Relaxed point defects in AsSbGa2 (P-4m2)

Each is one defect in a periodic cell, named by the atoms that it adds and removes. Nearby atoms may have rearranged, and its site needn't be the most stable one. Unless it was free, the lattice is the bulk crystal's, which may come from another functional.

One As vacancy (As11Ga24Sb12, charge -3), relaxed in r2SCAN+rVV10:
47
Lattice="-4.1585 -8.317 -5.8782 4.1585 -8.317 5.8782 -8.317 4.1585 5.8782" pbc="T T T"
Sb -2.257 -10.413 -3.085
Sb -6.089 -6.281 -3.105
Sb -2.247 -6.301 -3.134
Ga -6.241 -8.318 -1.458
Ga -2.099 -8.347 -1.473
Ga -2.035 -4.214 -1.485
Ga -2.085 -12.46 -1.45
Ga -6.192 -4.229 -1.422
As -0.025 -12.483 -0.021
As -0.031 -8.359 -0.029
As -8.297 -8.312 -0.005
As -4.166 -8.328 -0.023
As -8.291 -4.193 -0.038
As -4.107 -4.153 -0.044
As -0.016 -4.227 -0.019
Ga -0.001 -14.917 0.741
Ga -0.02 -1.757 0.805
Ga -4.133 -6.233 1.329
Ga -4.207 -10.399 1.391
Ga 0.053 -10.412 1.422
Ga 0.055 -6.282 1.362
Ga -8.341 -6.225 1.392
Ga -8.315 -2.135 1.387
Ga -4.125 -2.06 1.377
Sb -1.929 -2.074 2.819
Sb -6.213 -6.221 2.932
Sb -2.059 -6.244 2.945
Sb -2.088 -10.4 2.956
Sb 2.093 -6.372 3.032
Sb -6.214 -2.068 2.954
Sb -6.242 -10.518 3.069
Sb 2.104 -10.245 3.11
Ga -6.264 -8.317 4.486
Ga -6.224 -4.15 4.537
Ga -2.076 -4.108 4.479
Ga -6.251 0.032 4.515
Ga -2.11 -8.307 4.566
Ga -6.622 -12.41 5.099
Ga 2.439 -8.241 5.09
As -4.199 -8.32 5.937
As -0.04 -8.278 5.925
As -0.007 -4.163 5.89
As -4.14 -4.147 5.916
Ga -4.162 -6.22 7.346
Ga -4.145 -2.047 7.316
Ga -0.066 -6.206 7.364
Sb -2.132 -6.052 9.028

One As vacancy (As11Ga24Sb12, charge +1), loosely relaxed in r2SCAN+rVV10:
47
Lattice="-4.1585 -8.317 -5.8782 4.1585 -8.317 5.8782 -8.317 4.1585 5.8782" pbc="T T T"
Sb -6.163 -6.268 -3.013
Ga -2.106 -12.451 -1.359
Ga -6.25 -8.321 -1.399
Ga -2.095 -8.333 -1.397
Ga -6.195 -4.177 -1.41
Ga -2.101 -4.197 -1.401
As -4.175 -12.466 0.017
As -8.304 -8.32 0.009
As -4.175 -8.328 -0.003
As -8.274 -4.169 0.032
As -4.15 -4.166 -0.004
Ga -0.002 -14.694 1.121
Ga -0.02 -2.003 1.195
Ga -4.158 -6.25 1.347
Ga -4.175 -10.4 1.38
Ga -0.002 -10.366 1.409
Ga -0.004 -6.272 1.408
Ga -8.3 -6.249 1.381
Ga -8.3 -2.079 1.39
Ga -4.155 -2.095 1.384
Sb -10.458 -2.117 2.845
Sb -10.446 -6.234 2.863
Sb -6.219 -6.223 2.942
Sb -2.093 -6.243 2.944
Sb -2.037 -2.068 2.887
Sb -6.261 -10.39 2.997
Sb -2.092 -10.39 2.953
Sb -6.223 -2.091 2.951
Ga -6.243 -8.28 4.516
Ga -2.108 -8.311 4.527
Ga -6.23 -4.16 4.523
Ga -2.06 -4.158 4.494
Ga -6.227 -0.03 4.528
Ga -6.243 -12.457 4.626
Ga 2.046 -8.313 4.617
As -8.325 -0.023 5.832
As -8.329 -8.3 5.858
As -4.169 -8.309 5.91
As -8.325 -4.159 5.858
As -4.14 -4.144 5.874
As -0.048 -8.297 5.957
Ga -4.141 -2.082 7.245
Ga -4.132 -6.216 7.253
Ga -0.012 -6.195 7.313
Sb -6.2 -6.241 8.846
Sb -2.11 -6.219 8.902
Sb -6.208 -2.071 8.855

One As vacancy (As11Ga24Sb12, charge -1), loosely relaxed in r2SCAN+rVV10:
47
Lattice="-4.1585 -8.317 -5.8782 4.1585 -8.317 5.8782 -8.317 4.1585 5.8782" pbc="T T T"
Sb -6.124 -6.267 -3.091
Sb -2.202 -6.294 -3.111
Ga -2.061 -4.18 -1.469
Ga -2.115 -12.466 -1.435
Ga -2.122 -8.352 -1.444
Ga -6.245 -8.324 -1.443
Ga -6.186 -4.191 -1.414
As -8.287 -4.191 -0.056
As -0.041 -12.465 -0.043
As -8.29 -8.33 0.009
As -4.188 -8.345 -0.008
As -4.119 -4.157 -0.044
Ga -0.018 -14.86 0.881
Ga 0.004 -1.764 0.854
Ga -4.149 -6.246 1.325
Ga -4.215 -10.422 1.416
Ga 0.021 -10.361 1.41
Ga 0.047 -6.264 1.404
Ga -8.289 -6.223 1.368
Ga -8.296 -2.145 1.383
Ga -4.145 -2.058 1.36
Sb -10.518 -6.234 2.753
Sb -1.948 -2.043 2.775
Sb -2.091 -10.381 2.948
Sb -6.209 -6.251 2.94
Sb -2.081 -6.241 2.922
Sb -6.208 -2.095 2.943
Sb 2.095 -10.241 3.047
Sb 2.111 -6.374 3.04
Sb -6.264 -10.547 3.108
Ga -6.254 -8.336 4.523
Ga -6.216 -4.168 4.535
Ga -2.052 -4.117 4.453
Ga -6.212 0.006 4.506
Ga -2.133 -8.297 4.568
Ga -6.644 -12.475 5.142
Ga 2.414 -8.297 5.119
As -8.346 -4.156 5.82
As -8.31 -0.005 5.812
As -0.056 -8.285 5.9
As -0.014 -4.153 5.876
As -4.117 -4.14 5.874
As -4.197 -8.315 5.951
Ga -4.14 -6.203 7.327
Ga -0.061 -6.216 7.328
Ga -4.132 -2.089 7.31
Sb -2.107 -6.082 8.991

One As vacancy (As11Ga24Sb12, charge -2, atomic moments summing to 0.6 μB), loosely relaxed in r2SCAN+rVV10:
47
Lattice="-4.1585 -8.317 -5.8782 4.1585 -8.317 5.8782 -8.317 4.1585 5.8782" pbc="T T T"
Sb -2.222 -10.396 -3.112
Sb -6.112 -6.27 -3.089
Sb -2.224 -6.296 -3.12
Ga -2.118 -8.347 -1.453
Ga -2.048 -4.198 -1.481
Ga -2.108 -12.455 -1.438
Ga -6.24 -8.323 -1.449
Ga -6.196 -4.206 -1.417
As -0.042 -12.456 -0.033
As -8.288 -8.33 0.005
As -4.183 -8.342 -0.005
As -8.296 -4.194 -0.043
As -4.116 -4.155 -0.046
Ga -0.029 -14.877 0.815
Ga 0.001 -1.757 0.808
Ga -4.145 -6.239 1.326
Ga -4.212 -10.415 1.42
Ga 0.03 -10.37 1.408
Ga 0.053 -6.259 1.393
Ga -8.307 -6.229 1.377
Ga -8.305 -2.143 1.386
Ga -4.139 -2.061 1.36
Sb -1.942 -2.048 2.782
Sb -6.211 -6.245 2.938
Sb -2.076 -6.24 2.933
Sb -6.208 -2.094 2.946
Sb -2.086 -10.385 2.957
Sb 2.109 -6.368 3.049
Sb -6.262 -10.538 3.109
Sb 2.101 -10.247 3.067
Ga -6.26 -8.329 4.513
Ga -6.218 -4.165 4.534
Ga -2.058 -4.107 4.456
Ga -6.217 0.006 4.499
Ga -2.12 -8.299 4.566
Ga -6.652 -12.475 5.137
Ga 2.436 -8.285 5.11
As -8.347 -4.16 5.831
As -8.311 -0.03 5.822
As -4.195 -8.317 5.946
As -0.043 -8.278 5.912
As -0.015 -4.152 5.886
As -4.123 -4.142 5.887
Ga -4.145 -6.213 7.33
Ga -0.059 -6.21 7.342
Ga -4.134 -2.079 7.317
Sb -2.113 -6.082 9.002

One As vacancy (As11Ga24Sb12, charge -4, atomic moments summing to 0.6 μB), loosely relaxed in r2SCAN+rVV10:
47
Lattice="-4.1585 -8.317 -5.8782 4.1585 -8.317 5.8782 -8.317 4.1585 5.8782" pbc="T T T"
Sb -6.121 -6.261 -3.063
Sb -2.228 -6.283 -3.088
Sb -2.235 -10.402 -3.042
Ga -2.072 -8.331 -1.456
Ga -2.029 -4.192 -1.469
Ga -2.075 -12.47 -1.449
Ga -6.257 -8.312 -1.44
Ga -6.233 -4.214 -1.387
As -8.355 -4.179 -0.055
As -0.021 -12.477 -0.017
As -8.313 -8.303 -0.002
As -4.16 -8.311 -0.025
As -0.021 -8.337 -0.013
As -0.014 -4.189 0.004
As -4.115 -4.142 -0.038
Ga -0.014 -14.92 0.848
Ga -0.01 -1.683 0.872
Ga -4.136 -6.223 1.336
Ga -4.204 -10.389 1.382
Ga 0.068 -10.415 1.398
Ga 0.079 -6.252 1.367
Ga -8.354 -6.201 1.383
Ga -8.333 -2.132 1.37
Ga -4.129 -2.045 1.373
Sb -2.074 -10.412 2.939
Sb -6.226 -6.234 2.929
Sb -2.053 -6.244 2.94
Sb -6.226 -2.074 2.947
Sb -1.953 -2.076 2.855
Sb -6.243 -10.533 3.04
Sb 2.101 -6.383 3.041
Sb 2.109 -10.253 3.078
Ga -6.274 -8.345 4.472
Ga -2.083 -8.325 4.545
Ga -6.227 -4.159 4.529
Ga -2.082 -4.117 4.491
Ga -6.265 0.032 4.505
Ga -6.8 -12.456 5.059
Ga 2.632 -8.293 5.07
As -4.192 -8.329 5.898
As 0.014 -8.297 5.874
As -4.152 -4.157 5.919
As -0.001 -4.168 5.887
Ga -4.159 -6.258 7.322
Ga -0.053 -6.246 7.32
Ga -4.155 -2.04 7.313
Sb -2.116 -6.087 8.967

One Sb vacancy (As12Ga24Sb11, charge -3), relaxed in r2SCAN+rVV10:
47
Lattice="-4.1585 -8.317 -5.8782 4.1585 -8.317 5.8782 -8.317 4.1585 5.8782" pbc="T T T"
As -4.142 -8.335 -5.833
Ga -3.507 -6.431 -4.108
Sb -6.088 -6.215 -2.982
Sb -2.105 -10.17 -2.86
Ga -2.301 -7.577 -1.681
Ga -1.91 -4.853 -1.632
Ga -6.281 -8.258 -1.373
Ga -1.987 -12.401 -1.304
Ga -6.311 -4.181 -1.324
As -0.108 -8.267 -0.104
As -4.094 -4.227 -0.136
As -4.145 -12.47 -0.006
As -8.344 -8.284 0.018
As -4.181 -8.283 -0.047
As 0.054 -12.573 0.139
As -8.375 -4.04 0.115
Ga 0.044 -10.367 1.298
Ga -4.217 -6.22 1.344
Ga -4.213 -2.163 1.308
Ga 0.022 -2.123 1.337
Ga -4.137 -10.365 1.35
Ga 0.052 -6.276 1.353
Ga -8.381 -6.17 1.375
Ga -8.982 -1.884 1.725
Sb -6.399 -2.088 2.812
Sb -2.047 -10.407 2.929
Sb -2.085 -6.232 2.909
Sb -2.117 -2.057 2.908
Sb -6.21 -10.39 2.966
Sb 2.099 -6.252 2.986
Sb -6.276 -6.208 2.956
Ga -6.22 -12.514 4.541
Ga 2.118 -8.442 4.526
Ga -6.251 -8.278 4.55
Ga -2.116 -8.314 4.498
Ga -6.288 -4.08 4.496
Ga -2.081 -4.141 4.483
Ga -6.219 -0.061 4.468
As -8.299 -0.067 5.844
As -4.167 -8.306 5.912
As -0.001 -8.349 5.857
As -4.173 -4.106 5.864
Ga -4.164 -6.212 7.217
Ga 0.087 -6.26 7.254
Ga -4.139 -2.05 7.264
Sb -6.224 -6.474 8.831
Sb -2.045 -6.248 8.795

One Sb vacancy (As12Ga24Sb11, charge +1), relaxed in r2SCAN+rVV10:
47
Lattice="-4.1585 -8.317 -5.8782 4.1585 -8.317 5.8782 -8.317 4.1585 5.8782" pbc="T T T"
Sb -2.115 -10.071 -2.884
Sb -6.177 -6.248 -2.88
Ga -2.101 -12.337 -1.401
Ga -2.094 -7.691 -1.404
Ga -2.074 -4.79 -1.403
Ga -6.248 -8.329 -1.296
Ga -6.193 -4.13 -1.347
As -4.153 -12.447 -0.007
As -8.351 -8.297 0.044
As -4.14 -8.257 0.006
As -0.043 -8.273 0.026
As -8.339 -4.183 -0.032
As -4.129 -4.21 0.004
As -0.029 -4.192 0.021
Ga -0.235 -14.555 1.119
Ga -8.076 -2.068 1.158
Ga -4.108 -10.367 1.334
Ga -4.163 -2.105 1.349
Ga 0.04 -10.38 1.394
Ga -8.379 -6.222 1.413
Ga -4.223 -6.234 1.419
Ga 0.043 -6.235 1.419
Ga -0.028 -2.092 1.411
Sb -6.212 -10.387 2.886
Sb -2.06 -10.392 2.942
Sb -2.095 -6.217 2.947
Sb 2.092 -10.724 3.003
Sb -6.288 -6.21 2.977
Sb 2.097 -6.237 3.005
Sb -6.259 -2.088 3.001
Sb -2.123 -2.074 2.986
Ga -6.228 -12.47 4.432
Ga 2.063 -8.458 4.479
Ga -6.241 -8.332 4.453
Ga -2.052 -8.305 4.487
Ga -2.112 -4.169 4.54
Ga -6.282 -4.167 4.58
Ga -6.265 0.023 4.555
As -4.178 -8.276 5.845
As -8.302 -8.248 5.827
As -8.295 4.089 5.827
As 0.011 -8.337 5.881
As -4.19 -4.163 5.921
Ga 0.071 -6.23 7.211
Ga -4.166 -6.241 7.287
Ga -4.181 -2.078 7.259
Sb -2.025 -6.263 8.799

One Sb vacancy (As12Ga24Sb11, charge -1), relaxed in r2SCAN+rVV10:
47
Lattice="-4.1585 -8.317 -5.8782 4.1585 -8.317 5.8782 -8.317 4.1585 5.8782" pbc="T T T"
Sb -5.853 -6.248 -3.022
Sb -2.13 -10.067 -2.843
Ga -6.238 -8.254 -1.358
Ga -6.229 -4.209 -1.387
Ga -2.027 -12.345 -1.35
Ga -2.094 -7.664 -1.323
Ga -2.086 -4.783 -1.317
As -8.369 -4.17 -0.065
As -4.12 -12.455 0
As -4.165 -8.271 0.03
As -12.406 -4.199 -0.023
As -4.182 -4.187 0.016
As -0.01 -8.276 0.067
As -0.014 -4.175 0.056
Ga 0.705 -14.565 1.329
Ga -8.444 -6.197 1.346
Ga -8.999 -2.086 1.302
Ga -4.108 -10.376 1.366
Ga 0.09 -10.397 1.403
Ga -4.236 -6.22 1.418
Ga 0.068 -6.229 1.448
Ga -4.349 -2.091 1.39
Ga -0.052 -2.062 1.421
Sb -6.22 -10.392 2.916
Sb -6.336 -6.181 2.924
Sb -6.63 -2.077 2.853
Sb -2.031 -10.411 2.95
Sb -2.096 -6.224 2.957
Sb -2.208 -2.056 2.973
Ga -6.232 -12.564 4.402
Ga -6.254 -8.26 4.44
Ga 2.132 -8.458 4.52
Ga -2.098 -8.324 4.511
Ga -2.096 -4.153 4.538
Ga -6.319 -4.096 4.502
Ga -6.304 -0.029 4.477
As -4.212 -8.317 5.832
As -8.252 -8.29 5.895
As 0.022 -8.349 5.856
As -4.211 -4.148 5.875
As -4.211 0.026 5.857
Ga -4.148 -6.268 7.219
Ga 0.236 -6.26 7.213
Ga -4.153 -2.062 7.226
Sb -1.959 -6.3 8.708
Sb -6.164 -6.563 8.906
Sb -6.179 -2.075 8.897

One Sb vacancy (As12Ga24Sb11, charge -2, atomic moments summing to 0.6 μB), relaxed in r2SCAN+rVV10:
47
Lattice="-4.1585 -8.317 -5.8782 4.1585 -8.317 5.8782 -8.317 4.1585 5.8782" pbc="T T T"
Ga -3.456 -6.28 -4.335
Sb -5.963 -6.247 -3.013
Sb -2.117 -10.098 -2.872
Ga -6.257 -8.256 -1.362
Ga -2.115 -7.629 -1.446
Ga -2.082 -4.797 -1.415
Ga -6.262 -4.211 -1.379
Ga -2.017 -12.354 -1.342
As -4.13 -12.454 -0.003
As -4.16 -8.268 -0.012
As -0.029 -8.269 0.007
As -12.426 -4.166 0.011
As -4.165 -4.196 -0.026
As -0.02 -4.188 0.006
As -8.357 -4.13 -0.011
Ga -8.406 -6.187 1.346
Ga -4.122 -10.362 1.357
Ga 0.063 -10.395 1.352
Ga -4.227 -6.223 1.393
Ga 0.059 -6.235 1.405
Ga -4.283 -2.103 1.37
Ga -0.03 -2.073 1.374
Ga -8.982 -2.061 1.465
Sb -6.522 -2.078 2.832
Sb -6.219 -10.39 2.935
Sb -2.038 -10.411 2.939
Sb -6.311 -6.196 2.941
Sb -2.089 -6.23 2.938
Sb 2.121 -6.236 3
Sb -2.162 -2.063 2.955
Ga -6.23 -12.548 4.46
Ga 2.133 -8.453 4.525
Ga -6.256 -8.271 4.493
Ga -2.105 -8.324 4.508
Ga -2.091 -4.155 4.523
Ga -6.292 -4.084 4.494
Ga -6.279 -0.04 4.471
As -8.271 -8.347 5.938
As -4.191 -8.335 5.87
As 0.016 -8.342 5.855
As -4.197 -4.142 5.877
As -4.206 0.024 5.87
Ga -4.158 -6.266 7.215
Ga 0.17 -6.252 7.235
Ga -4.148 -2.06 7.239
Sb -2.002 -6.279 8.741
Sb -6.198 -6.537 8.872

One Sb vacancy (As12Ga24Sb11, charge -4, atomic moments summing to 0.6 μB), relaxed in r2SCAN+rVV10:
47
Lattice="-4.1585 -8.317 -5.8782 4.1585 -8.317 5.8782 -8.317 4.1585 5.8782" pbc="T T T"
As -4.139 -8.277 -5.769
Ga -3.472 -6.294 -4.037
Sb -6.103 -6.22 -2.988
Sb -2.098 -10.248 -2.888
Ga -2.155 -7.603 -1.811
Ga -2.035 -4.827 -1.794
Ga -6.247 -8.274 -1.383
Ga -1.994 -12.403 -1.313
Ga -6.322 -4.2 -1.32
As -4.121 -8.286 -0.097
As -0.08 -8.262 -0.113
As -4.12 -4.201 -0.131
As -4.147 -12.463 0.005
As 0.039 -12.54 0.145
As -8.37 -4.079 0.124
Ga -4.152 -10.334 1.345
Ga 0.034 -10.331 1.305
Ga 0.038 -6.251 1.321
Ga -4.201 -6.229 1.307
Ga -4.205 -2.157 1.324
Ga 0.042 -2.146 1.298
Ga -8.365 -6.218 1.37
Ga -9.009 -2.011 1.816
Sb -6.378 -2.086 2.821
Sb -2.066 -10.408 2.941
Sb -6.249 -6.225 2.946
Sb -2.087 -6.246 2.909
Sb -2.083 -2.067 2.893
Sb 2.067 -10.531 2.97
Sb -6.214 -10.392 2.99
Sb 2.084 -6.234 2.974
Ga -2.146 -8.32 4.533
Ga -6.261 -4.088 4.489
Ga -2.069 -4.145 4.478
Ga -6.236 -0.073 4.49
Ga -6.239 -12.515 4.575
Ga 2.134 -8.382 4.551
Ga -6.246 -8.274 4.578
As -8.367 -0.065 5.779
As -0.009 -8.334 5.871
As -4.153 -4.127 5.868
As -4.162 -0.001 5.882
As -4.188 -8.356 5.982
Ga -4.184 -6.223 7.238
Ga 0.06 -6.25 7.274
Ga -4.135 -2.066 7.272
Sb -2.067 -6.25 8.822

One Ga vacancy (As12Ga23Sb12, charge -3), relaxed in r2SCAN+rVV10:
47
Lattice="-4.1585 -8.317 -5.8782 4.1585 -8.317 5.8782 -8.317 4.1585 5.8782" pbc="T T T"
As -4.158 -8.218 -5.683
Sb -2.434 -6.246 -3.188
Sb -5.896 -6.23 -3.146
Sb -2.097 -10.409 -2.933
Ga -6.245 -8.204 -1.465
Ga -2.082 -8.199 -1.484
Ga -2.085 -4.289 -1.485
Ga -6.274 -4.275 -1.45
Ga -1.972 -12.438 -1.286
As -4.14 -12.481 0.024
As -8.305 -8.311 -0.017
As -4.162 -8.318 -0.033
As -8.33 -4.156 -0.015
As -4.169 -4.165 -0.045
As -0.001 -12.581 0.206
Ga 0.004 -10.391 1.295
Ga -4.155 -6.238 1.335
Ga -4.155 -2.094 1.34
Ga 0.002 -2.087 1.288
Ga -4.159 -10.38 1.379
Ga -8.333 -6.226 1.363
Ga 0.044 -6.237 1.376
Ga -8.443 -2.098 1.433
Sb 2.068 -10.396 2.945
Sb -6.232 -6.252 2.941
Sb -2.072 -6.242 2.939
Sb -6.26 -2.08 2.911
Sb -2.07 -2.078 2.936
Sb -6.237 -10.4 2.989
Sb -2.061 -10.402 2.95
Sb 2.1 -6.237 3.005
Ga -2.082 -8.327 4.53
Ga -2.061 -4.152 4.518
Ga -6.234 -4.148 4.497
Ga -6.238 -0.005 4.499
Ga -6.342 -12.505 4.585
Ga 2.192 -8.36 4.582
Ga -6.343 -8.301 4.585
As -8.333 -4.12 5.847
As -8.336 -0.041 5.846
As -4.179 -8.335 5.889
As 0.021 -8.303 5.885
As -4.154 -4.155 5.893
Ga -4.152 -6.259 7.26
Ga 0.128 -6.239 7.332
Ga -4.15 -2.062 7.267
Sb -2.043 -6.226 8.82

One interstitial As atom (As13Ga24Sb12, charge +1), loosely relaxed in r2SCAN+rVV10:
49
Lattice="-4.1585 -8.317 -5.8782 4.1585 -8.317 5.8782 -8.317 4.1585 5.8782" pbc="T T T"
Sb -6.143 -6.25 -2.97
As -3.134 -8.273 -2.863
Ga -2.179 -12.331 -1.39
Ga -6.115 -8.346 -1.39
Ga -2.13 -4.279 -1.428
Ga -6.175 -4.18 -1.412
Ga -2.216 -8.337 -0.706
As -8.286 -4.187 -0.117
As -4.138 -4.197 0.006
As -0.056 -0.054 -0.023
As -4.191 -12.445 0.052
As 0.036 -8.287 0.134
As -4.36 -8.347 0.407
Ga -0.078 -14.422 1.105
Ga -8.173 -6.27 1.176
Ga -0.094 -2.282 1.151
Ga -8.135 -2.092 1.163
Ga -4.074 -2.087 1.337
Ga 0.009 -10.411 1.398
Ga -0.001 -6.181 1.419
Ga -4.189 -6.146 1.518
Ga -4.223 -10.512 1.583
Sb -10.367 -6.406 2.544
Sb -10.333 -1.859 2.486
Sb -6.182 -2.105 2.873
Sb -2.009 -2.128 2.932
Sb -6.342 -10.439 3.032
Sb -2.048 -10.386 2.981
Sb -6.302 -6.198 2.98
Sb -2.061 -6.181 2.989
Sb 2.076 -6.162 2.969
Ga -6.214 -0.025 4.418
Ga -6.298 -12.537 4.526
Ga -6.239 -8.3 4.483
Ga -2.03 -8.279 4.493
Ga 2.07 -8.312 4.454
Ga -6.299 -4.119 4.506
Ga -2.127 -4.133 4.576
As -8.388 -8.162 5.743
As -8.345 -0.16 5.709
As -4.124 -8.278 5.805
As -4.116 -0.051 5.767
As 0.03 -8.315 5.871
As -4.233 -4.148 5.904
Ga -4.16 -6.25 7.23
Ga 0.06 -6.248 7.243
Ga -4.187 -2.052 7.23
Sb -6.225 -6.284 8.829
Sb -2.059 -6.243 8.776

One interstitial As atom (As13Ga24Sb12, charge +3), relaxed in r2SCAN+rVV10:
49
Lattice="-4.1585 -8.317 -5.8782 4.1585 -8.317 5.8782 -8.317 4.1585 5.8782" pbc="T T T"
As -4.15 -8.284 -5.787
As -4.142 -8.307 -2.893
Sb -6.246 -6.239 -2.945
Ga -6.201 -4.13 -1.366
Ga -2.12 -4.148 -1.364
Ga -2.121 -12.472 -1.342
Ga -6.478 -8.345 -1.26
Ga -1.876 -8.311 -1.232
As -4.204 -8.346 -0.051
As -8.296 -4.153 -0.044
As -4.151 -4.133 -0.004
Ga 0.02 -2.294 1.237
Ga -0.01 -14.305 1.252
Ga -8.292 -6.177 1.337
Ga -4.165 -6.206 1.31
Ga -8.28 -2.104 1.314
Ga -4.172 -2.046 1.326
Ga -4.171 -10.47 1.36
Ga 0.048 -10.365 1.425
Ga 0.029 -6.255 1.44
Sb -6.249 -10.38 2.943
Sb -2.082 -10.397 2.911
Sb -2.11 -6.263 2.917
Sb -10.392 -6.231 2.927
Sb -6.223 -6.234 2.905
Sb -10.403 -2.061 2.901
Sb -6.225 -2.092 2.918
Sb -2.061 -2.122 2.917
Sb 2.108 -6.246 3.003
Ga -6.259 -0.017 4.445
Ga -6.215 -12.459 4.512
Ga -6.197 -8.291 4.47
Ga -2.134 -8.335 4.501
Ga -6.174 -4.16 4.468
Ga -2.069 -4.217 4.536
Ga 2.057 -8.324 4.576
As -8.303 -8.147 5.784
As -8.324 -0.154 5.793
As -4.18 -8.313 5.893
As -0.047 -8.326 5.853
As -4.145 -4.155 5.873
As -0.008 -4.206 5.894
As -8.162 -4.149 5.967
As -4.325 -0.007 5.98
Ga -0.038 -6.298 7.225
Ga -4.132 -6.23 7.227
Ga -4.171 -2.126 7.275
Sb -6.174 -6.228 8.848
Sb -2.084 -6.222 8.836

One interstitial As atom (As13Ga24Sb12, charge -1), loosely relaxed in r2SCAN+rVV10:
49
Lattice="-4.1585 -8.317 -5.8782 4.1585 -8.317 5.8782 -8.317 4.1585 5.8782" pbc="T T T"
Sb -2.187 -6.265 -3.052
Sb -6.293 -6.256 -2.887
Ga -2.128 -8.353 -1.467
Ga -2.066 -4.19 -1.487
Ga -6.183 -8.366 -1.378
Ga -6.065 -4.165 -1.365
Ga -2.064 -12.517 -1.317
As -0.057 -8.24 -0.076
As -0.036 -12.198 0.048
As -8.254 -8.361 0.013
As -4.137 -8.37 0.011
As -8.026 -4.179 0.045
As -4.038 -4.191 -0.003
As -11.476 -4.466 0.66
Ga -0.092 -6.195 1.242
Ga -0.18 -14.257 1.333
Ga -4.142 -6.278 1.348
Ga 0.058 -2.381 1.337
Ga -4.254 -10.436 1.416
Ga -0.05 -10.178 1.371
Ga -8.258 -6.272 1.377
Ga -8.328 -2.107 1.376
Ga -4.147 -2.137 1.372
Sb 1.922 -6.19 2.841
Sb -2.117 -10.406 2.945
Sb -2.087 -6.275 2.941
Sb -6.227 -2.146 2.938
Sb -2.026 -2.118 2.902
Sb 2.023 -10.333 2.96
Sb -10.361 -6.363 2.952
Sb -6.196 -6.302 2.96
Sb -6.296 -10.511 3.084
Ga -2.216 -8.35 4.529
Ga 1.736 -8.244 4.465
Ga -6.245 -4.209 4.512
Ga -2.096 -4.187 4.499
Ga -6.154 -0.066 4.493
Ga -5.899 -12.66 4.584
Ga -6.299 -8.346 4.566
As -8.714 -11.377 5.176
As -8.32 -0.085 5.721
As -0.18 -8.37 5.923
As -4.237 -8.318 5.943
As -4.167 -4.166 5.89
As -0.02 -4.184 5.891
Ga -0.032 -6.275 7.234
Ga -4.2 -6.212 7.281
Ga -4.191 -2.11 7.306
Sb -2.081 -6.302 8.811

One interstitial As atom (As13Ga24Sb12, charge -3), loosely relaxed in r2SCAN+rVV10:
49
Lattice="-4.1585 -8.317 -5.8782 4.1585 -8.317 5.8782 -8.317 4.1585 5.8782" pbc="T T T"
Ga -4.31 -8.224 -3.398
Sb -2.278 -6.173 -3.221
Sb -6.088 -6.193 -3.025
Sb -2.196 -10.29 -2.909
Ga -2.12 -4.243 -1.526
Ga -6.289 -4.124 -1.494
Ga -2.002 -8.068 -1.422
Ga -1.96 -12.364 -1.283
Ga -6.395 -7.968 -1.134
As -4.211 -4.108 -0.158
As -4.059 -7.979 0.047
As -8.286 -4.05 -0.035
As -4.03 -12.478 0.123
As 0.035 -12.52 0.16
As -8.45 -8.168 0.154
Ga 0.316 -2.118 0.759
Ga -4.134 -1.973 1.1
Ga 0.025 -10.344 1.24
Ga -4.09 -10.2 1.216
Ga 0.047 -6.121 1.377
Ga -4.094 -5.988 1.426
Ga -8.308 -1.984 1.382
Ga -8.401 -6.053 1.463
Sb -1.872 -2.733 1.965
Sb -6.083 -2.062 2.821
Sb 2.035 -10.371 2.937
Sb -2.047 -10.288 2.884
Sb -6.144 -10.223 2.85
Sb -6.221 -6.137 2.945
Sb 2.092 -6.134 3.016
Sb -2.039 -5.963 3.021
As -1.332 -1.813 4.277
Ga -6.14 -12.338 4.364
Ga -2.081 -8.172 4.401
Ga -6.107 0.015 4.357
Ga 2.179 -8.284 4.481
Ga -6.222 -4.066 4.525
Ga -6.316 -8.206 4.554
Ga -2.08 -4.045 4.847
As -8.216 -0.164 5.564
As -8.168 -12.334 5.728
As -4.135 -8.245 5.836
As 0.02 -8.185 5.751
As -8.28 -4.027 5.907
As -4.235 -4.11 6.015
Ga 0.126 -6.257 7.264
Ga -4.185 -6.241 7.289
Ga -4.173 -1.984 7.31
Sb -2.008 -6.167 8.747

One interstitial As atom (As13Ga24Sb12, charge +2, atomic moments summing to 0.6 μB), loosely relaxed in r2SCAN+rVV10:
49
Lattice="-4.1585 -8.317 -5.8782 4.1585 -8.317 5.8782 -8.317 4.1585 5.8782" pbc="T T T"
As -3.637 -8.246 -3.068
Sb -6.197 -6.24 -2.961
Ga -6.257 -8.34 -1.354
Ga -6.198 -4.166 -1.39
Ga -2.202 -12.438 -1.325
Ga -2.162 -4.165 -1.341
Ga -2.044 -8.349 -1.058
As -8.301 -4.184 -0.072
As -4.178 -4.172 0.035
As -0.015 -0.005 0.017
As -4.232 -8.344 0.154
Ga -0.051 -14.322 1.155
Ga -0.064 -2.295 1.217
Ga -8.255 -6.229 1.278
Ga -8.226 -2.128 1.26
Ga -0.002 -10.364 1.414
Ga -4.159 -6.21 1.424
Ga -0.017 -6.231 1.427
Ga -4.132 -2.071 1.357
Ga -4.197 -10.453 1.475
Sb -10.384 -6.278 2.82
Sb -10.368 -1.972 2.764
Sb -6.256 -6.23 2.94
Sb -6.214 -2.1 2.91
Sb -2.057 -2.127 2.944
Sb -6.303 -10.407 2.991
Sb -2.079 -10.391 2.967
Sb 2.098 -10.403 2.968
Sb -2.091 -6.242 2.986
Sb 2.078 -6.198 2.977
Ga -6.253 -12.503 4.515
Ga -6.227 -8.298 4.484
Ga -2.099 -8.323 4.531
Ga 2.038 -8.301 4.527
Ga -6.216 -4.153 4.483
Ga -6.236 -0.032 4.459
Ga -2.116 -4.174 4.554
As -8.362 -8.115 5.754
As -8.344 -0.159 5.769
As -4.18 -8.316 5.882
As -0.022 -8.32 5.888
As -4.193 -4.159 5.904
As -0.061 -4.161 5.945
As -4.195 -0.023 5.87
As -8.225 -4.134 5.956
Ga -4.159 -6.248 7.243
Ga 0 -6.268 7.259
Ga -4.182 -2.08 7.251
Sb -2.088 -6.25 8.824
